Relaxed point defects in Sr14Nb6O29 (P1)

Each is one defect in a periodic cell, named by the atoms that it adds and removes. Nearby atoms may have rearranged, and its site needn't be the most stable one. Unless it was free, the lattice is the bulk crystal's, which may come from another functional.

Na in place of one Sr atom (NaNb18O87Sr41, charge +1), loosely relaxed in r2SCAN:
147
Lattice="-9.0339 5.1056 0.1011 -8.9616 -5.3703 0.0999 1.9129 0.3497 24.3075" pbc="T T T"
Sr -11.955 -0.269 0.19
Sr -5.996 -0.142 0.177
Sr -8.993 5.034 0.215
Sr -8.904 1.499 0.811
Sr -2.89 1.499 0.773
O -7.312 3.364 0.806
O -10.372 -1.986 0.87
O -4.424 -1.81 0.947
Sr -14.843 1.341 0.949
O -1.967 -0.756 1.261
O -7.992 -0.804 1.369
O -13.861 -0.897 1.528
O -11.107 1.478 1.843
O -5.031 1.559 1.848
O -7.993 -3.701 1.861
Nb -6.019 3.169 2.145
Nb -9.033 -2.121 2.158
Nb -12.049 3.098 2.252
O -7.556 1.607 2.936
O -10.477 -3.739 3.117
O -13.552 1.499 3.232
O -9.549 -1.479 3.889
O -3.463 -1.392 3.913
O -6.536 3.802 3.885
Sr -11.379 0.255 3.971
O -9.454 3.664 4.048
Sr -8.101 -4.788 4.092
Sr -5.194 0.455 4.068
O -12.452 -1.846 4.313
O -6.398 -1.618 4.357
Nb -8.224 2.327 4.575
Nb -11.078 -3.046 4.801
Nb -5.082 -2.888 4.828
O -9.502 1.133 5.189
O -3.276 1.053 5.387
O -15.298 0.963 5.601
O -6.793 1.218 5.643
O -9.552 -4.151 5.846
Sr -8.237 -0.86 5.803
Sr -1.971 -0.942 5.799
O -12.586 0.973 5.888
Sr -14.083 -1.126 5.971
O -7.91 3.357 6.475
O -10.548 -1.97 6.598
O -4.469 -1.945 6.61
Nb -7.014 1.968 7.544
Nb -9.756 -3.419 7.724
O -5.211 2.385 7.658
Nb -12.662 1.623 7.767
O -7.656 0.202 8.026
O -7.926 -3.357 8.144
O -10.824 1.565 8.15
O -1.65 0.337 8.162
O -13.631 0.095 8.367
Sr -6.362 -1.673 8.92
O -4.04 -2.299 9.178
O -7.555 2.85 9.194
O -10.29 -2.37 9.316
Sr -12.734 -1.969 9.399
Na -3.516 -0.055 9.403
Sr -9.889 3.457 9.362
Sr -15.81 -0.065 9.643
Sr -9.593 0.005 9.662
O -7.392 -0.509 10.862
O -4.617 1.266 10.882
O -6.348 -3.081 11.105
O -2.349 -0.921 11.213
O -14.376 -1.217 11.289
O -8.647 4.819 11.276
O -11.62 -0.421 11.355
O -9.564 1.981 11.387
O -3.459 2.07 11.358
Sr -9.962 -3.599 11.499
Sr -6.95 2.057 11.518
Sr -12.798 1.969 11.577
Nb -6.881 -1.598 12.36
Nb -9.897 3.66 12.492
Nb -12.884 -1.389 12.588
O -8.209 -2.698 13.178
Sr -15.969 0.05 13.232
Sr -3.81 0.424 13.193
O -5.171 -1.774 13.268
Sr -9.954 0.301 13.322
O -7.369 -0.021 13.542
O -1.26 0.223 13.49
O -13.372 0.169 13.616
O -5.041 2.748 13.59
O -8.254 3.266 13.632
O -11.285 -1.96 13.673
O -11.056 2.59 13.693
Sr -9.735 -3.27 15.082
Sr -6.758 1.949 15.063
Sr -12.823 1.973 15.194
O -7.716 -4.743 15.548
O -4.838 0.327 15.51
Sr -6.835 -1.307 15.715
O -10.87 0.369 15.658
Sr -9.841 3.893 15.704
Sr -12.813 -1.424 15.793
O -2.128 0.73 16.481
O -8.093 0.592 16.61
O -14.044 0.511 16.711
O -8.84 -1.916 17.094
O -2.81 -1.812 17.074
Nb -3.857 -0.119 17.082
O -5.886 3.367 17.069
Nb -15.843 -0.258 17.21
Nb -9.874 -0.192 17.175
O -5.381 -1.315 17.635
O -8.421 3.961 17.668
O -11.367 -1.377 17.759
O -6.877 -4.254 18.627
O -3.938 1.012 18.581
Sr -10.313 -3.427 18.69
O -9.917 0.937 18.677
Sr -7.367 1.897 18.651
Sr -13.35 1.779 18.767
Sr -7.23 -1.697 19.243
Sr -13.235 -1.79 19.308
Sr -10.264 3.497 19.277
O -0.785 0.42 20.547
O -3.121 -2.033 20.601
O -6.779 0.353 20.584
O -6.173 3.179 20.613
O -9.129 -2.121 20.657
O -12.782 0.243 20.707
O -5.818 -2.836 20.813
O -8.866 2.355 20.843
O -2.865 2.414 20.756
Sr -4.216 0.245 21.022
Sr -10.219 0.168 21.087
Sr -16.215 0.088 21.157
Nb -10.17 -3.351 21.919
Nb -7.195 1.935 21.87
Nb -13.192 1.86 21.981
Sr -7.152 -1.567 22.715
Sr -13.176 -1.639 22.755
Sr -10.17 3.648 22.765
O -5.494 1.532 22.909
O -8.46 -3.758 22.959
O -4.613 -1.709 23.048
O -8.225 0.662 23.024
O -2.237 0.754 22.988
O -11.484 1.466 23.021
O -10.64 -1.815 23.089
O -14.229 0.601 23.131
O -7.633 3.472 23.071

Na in place of one Sr atom (NaNb18O87Sr41, charge -1), loosely relaxed in r2SCAN:
147
Lattice="-9.0339 5.1056 0.1011 -8.9616 -5.3703 0.0999 1.9129 0.3497 24.3075" pbc="T T T"
Sr -5.931 -0.167 0.157
Sr -8.981 5.005 0.199
Sr -11.955 -0.26 0.291
O -4.276 -1.874 0.748
O -10.325 -1.956 0.841
Sr -2.83 1.489 0.786
O -7.414 3.281 0.824
Sr -14.876 1.395 0.871
Sr -8.892 1.4 0.91
O -14.017 -0.893 1.321
O -1.898 -0.793 1.326
O -7.896 -0.843 1.368
O -8.005 -3.724 1.836
O -5.014 1.595 1.801
O -11.045 1.423 1.982
Nb -6.058 3.179 2.105
Nb -9.004 -2.124 2.158
Nb -12.034 3.024 2.22
O -10.493 -3.646 3.064
O -13.63 1.608 3.06
O -7.477 1.632 3.061
O -3.492 -1.323 3.822
O -15.43 -1.489 3.935
O -9.372 -1.517 3.922
Sr -5.214 0.5 4.034
Sr -8.11 -4.741 4.102
O -12.296 -1.534 4.166
Na -11.163 0.424 4.173
O -9.389 3.689 4.242
O -6.371 -1.554 4.324
Nb -11.07 -2.807 4.715
Nb -5.036 -2.836 4.7
Nb -8.146 2.362 4.728
O -9.369 1.138 5.325
O -3.349 1.339 5.3
O -15.264 1.024 5.508
Sr -2.119 -0.769 5.733
O -9.606 -4.093 5.811
O -12.58 1.116 5.807
O -6.662 1.172 5.781
Sr -13.984 -0.999 5.852
Sr -8.146 -0.88 5.869
O -4.449 -1.778 6.487
O -7.561 3.389 6.497
O -10.527 -1.879 6.551
Nb -9.835 -3.403 7.678
Nb -12.815 1.781 7.689
Nb -6.854 1.9 7.656
O -1.764 0.336 8.087
O -5.036 1.887 8.103
O -8.02 -3.373 8.153
O -13.71 0.146 8.194
O -7.754 0.282 8.186
O -11.008 1.804 8.187
O -4.401 -2.28 9.13
O -10.419 -2.34 9.208
O -7.418 2.982 9.167
Sr -6.725 -1.639 9.282
Sr -9.758 3.557 9.318
Sr -12.745 -1.742 9.358
Sr -9.825 0.092 9.637
Sr -3.819 0.168 9.551
Sr -15.789 0.032 9.68
O -2.409 -1.025 11.138
O 0.305 -0.149 11.134
O -8.414 -1.118 11.213
O -5.703 -0.242 11.198
O -3.461 2.145 11.241
O -6.415 -3.13 11.265
O -14.409 -1.193 11.28
O -11.699 -0.33 11.276
O -9.442 2.062 11.297
Sr -9.861 -3.215 11.579
Sr -12.89 1.981 11.609
Sr -6.891 2.077 11.55
Nb -6.835 -1.459 12.416
Nb -9.865 3.736 12.445
Nb -12.832 -1.547 12.487
Sr -3.891 0.357 13.098
Sr -15.884 0.179 13.231
Sr -9.887 0.269 13.168
O -5.186 -1.873 13.521
O -7.316 0.135 13.54
O -1.319 0.221 13.47
O -7.957 -2.615 13.598
O -11.187 -1.964 13.594
O -13.316 0.046 13.61
O -10.992 2.579 13.622
O -5.003 2.67 13.564
O -8.223 3.319 13.558
Sr -9.716 -3.305 15.1
Sr -12.751 1.892 15.128
Sr -6.754 1.979 15.074
O -4.771 0.403 15.537
O -7.738 -4.885 15.569
Sr -6.784 -1.345 15.634
O -10.768 0.317 15.606
Sr -12.784 -1.433 15.703
Sr -9.82 3.847 15.667
O -8.037 0.562 16.641
O -2.04 0.652 16.568
O -14.042 0.477 16.694
O -2.799 -1.865 17.046
O -8.799 -1.955 17.113
Nb -9.822 -0.228 17.149
Nb -3.823 -0.139 17.079
O -5.832 3.329 17.087
Nb -15.822 -0.32 17.212
O -5.346 -1.327 17.635
O -11.347 -1.415 17.704
O -8.382 3.862 17.669
O -6.878 -4.297 18.624
O -3.915 0.988 18.593
Sr -10.286 -3.439 18.684
O -9.915 0.896 18.664
Sr -13.318 1.754 18.704
Sr -7.324 1.84 18.665
Sr -7.203 -1.723 19.201
Sr -10.234 3.467 19.24
Sr -13.202 -1.812 19.276
O -0.761 0.403 20.544
O -3.1 -2.041 20.579
O -6.77 0.303 20.631
O -6.131 3.14 20.626
O -9.089 -2.137 20.653
O -12.757 0.229 20.671
O -5.8 -2.864 20.782
O -8.833 2.321 20.827
O -2.835 2.422 20.762
Sr -4.199 0.242 21.01
Sr -16.189 0.059 21.147
Sr -10.183 0.149 21.095
Nb -10.135 -3.354 21.913
Nb -13.173 1.832 21.929
Nb -7.175 1.925 21.901
Sr -7.142 -1.56 22.699
Sr -10.179 3.624 22.735
Sr -13.12 -1.644 22.792
O -5.468 1.517 22.927
O -8.432 -3.772 22.956
O -4.592 -1.726 23.013
O -2.213 0.755 22.97
O -11.474 1.42 22.976
O -7.641 3.474 23.046
O -10.577 -1.811 23.086
O -14.224 0.576 23.093
O -8.219 0.675 23.072

Na in place of one Sr atom (NaNb18O87Sr41, atomic moments summing to 0.8 μB), loosely relaxed in r2SCAN:
147
Lattice="-9.0339 5.1056 0.1011 -8.9616 -5.3703 0.0999 1.9129 0.3497 24.3075" pbc="T T T"
Sr -5.932 -0.169 0.119
Sr -9.002 5.018 0.174
Sr -11.975 -0.232 0.257
O -4.277 -1.892 0.702
Sr -2.845 1.551 0.747
O -10.314 -1.901 0.832
Sr -14.923 1.396 0.8
O -7.445 3.294 0.828
Sr -8.888 1.383 0.875
O -14.024 -0.888 1.321
O -1.919 -0.728 1.335
O -7.86 -0.836 1.403
O -8.029 -3.713 1.848
O -5.036 1.605 1.777
O -11.049 1.459 1.959
Nb -6.076 3.188 2.085
Nb -9.012 -2.096 2.158
Nb -12.034 3.059 2.163
O -13.697 1.566 2.986
O -10.536 -3.581 3.06
O -7.498 1.625 3.079
O -3.558 -1.34 3.78
O -6.462 3.869 3.839
O -9.405 -1.447 3.913
Sr -5.257 0.506 3.981
Sr -8.082 -4.724 4.101
Na -11.053 0.457 4.112
O -9.369 3.714 4.22
O -6.416 -1.577 4.327
O -12.265 -1.412 4.302
Nb -5.068 -2.844 4.572
Nb -11.074 -2.777 4.732
Nb -8.138 2.383 4.736
O -3.387 1.362 5.252
O -9.376 1.198 5.394
O -15.163 0.979 5.503
Sr -2.104 -0.737 5.654
O -9.614 -4.052 5.779
O -6.655 1.156 5.786
O -12.451 1.412 5.792
Sr -14.034 -1.105 5.883
Sr -8.205 -0.853 5.883
O -4.333 -1.864 6.421
O -7.518 3.388 6.5
O -10.527 -1.88 6.609
Nb -9.822 -3.425 7.692
Nb -6.845 1.878 7.668
Nb -12.799 1.75 7.803
O -1.766 0.301 8.042
O -7.998 -3.415 8.135
O -5.024 1.878 8.107
O -13.672 0.106 8.166
O -7.747 0.26 8.196
O -11.031 1.711 8.338
O -4.454 -2.233 9.075
O -10.382 -2.403 9.247
O -7.41 2.962 9.169
Sr -6.796 -1.657 9.349
Sr -9.747 3.547 9.328
Sr -12.705 -1.769 9.386
Sr -3.802 0.195 9.608
Sr -15.791 0.005 9.718
Sr -9.795 0.055 9.709
O -2.394 -1.065 11.119
O 0.314 -0.169 11.131
O -5.693 -0.26 11.209
O -6.382 -3.152 11.285
O -14.387 -1.216 11.273
O -8.403 -1.156 11.253
O -11.691 -0.34 11.285
O -9.417 2.042 11.31
O -3.445 2.125 11.26
Sr -9.85 -3.243 11.629
Sr -6.875 2.061 11.575
Sr -12.871 1.967 11.673
Nb -12.825 -1.553 12.506
Nb -6.812 -1.475 12.454
Nb -9.856 3.716 12.456
Sr -3.884 0.356 13.133
Sr -9.871 0.259 13.201
Sr -15.876 0.162 13.258
O -5.165 -1.881 13.541
O -1.312 0.212 13.46
O -7.935 -2.634 13.62
O -11.183 -1.975 13.607
O -13.304 0.047 13.607
O -7.296 0.125 13.551
O -11.004 2.564 13.61
O -5.007 2.672 13.569
O -8.225 3.301 13.566
Sr -9.708 -3.314 15.12
Sr -6.753 1.976 15.096
Sr -12.741 1.886 15.157
O -4.777 0.406 15.543
O -7.749 -4.903 15.568
O -10.771 0.317 15.609
Sr -12.784 -1.438 15.721
Sr -6.781 -1.351 15.662
Sr -9.821 3.84 15.675
O -8.04 0.556 16.641
O -2.042 0.647 16.562
O -14.053 0.475 16.682
O -2.801 -1.865 17.046
O -8.803 -1.958 17.115
Nb -3.824 -0.138 17.083
O -5.833 3.327 17.091
Nb -15.829 -0.325 17.214
Nb -9.826 -0.23 17.153
O -5.344 -1.322 17.645
O -11.349 -1.413 17.708
O -8.386 3.855 17.668
O -6.885 -4.295 18.616
O -3.91 0.996 18.59
Sr -10.29 -3.438 18.682
O -9.917 0.901 18.66
Sr -13.328 1.752 18.694
Sr -7.328 1.839 18.666
Sr -7.212 -1.717 19.196
Sr -10.242 3.469 19.227
Sr -13.21 -1.812 19.271
O -0.768 0.406 20.537
O -9.096 -2.13 20.646
O -3.107 -2.033 20.567
O -6.776 0.309 20.625
O -6.13 3.147 20.633
O -12.766 0.232 20.654
O -5.808 -2.865 20.762
O -8.835 2.328 20.813
O -2.843 2.428 20.758
Sr -4.214 0.246 20.995
Sr -16.2 0.061 21.135
Sr -10.192 0.15 21.08
Nb -10.143 -3.35 21.9
Nb -13.184 1.832 21.901
Nb -7.187 1.931 21.893
Sr -7.158 -1.555 22.666
Sr -10.195 3.627 22.682
Sr -13.133 -1.646 22.762
O -8.438 -3.756 22.947
O -5.479 1.52 22.927
O -4.611 -1.73 22.999
O -2.21 0.758 22.962
O -11.487 1.423 22.952
O -10.587 -1.81 23.088
O -14.233 0.575 23.077
O -8.23 0.677 23.056
O -7.665 3.469 23.052
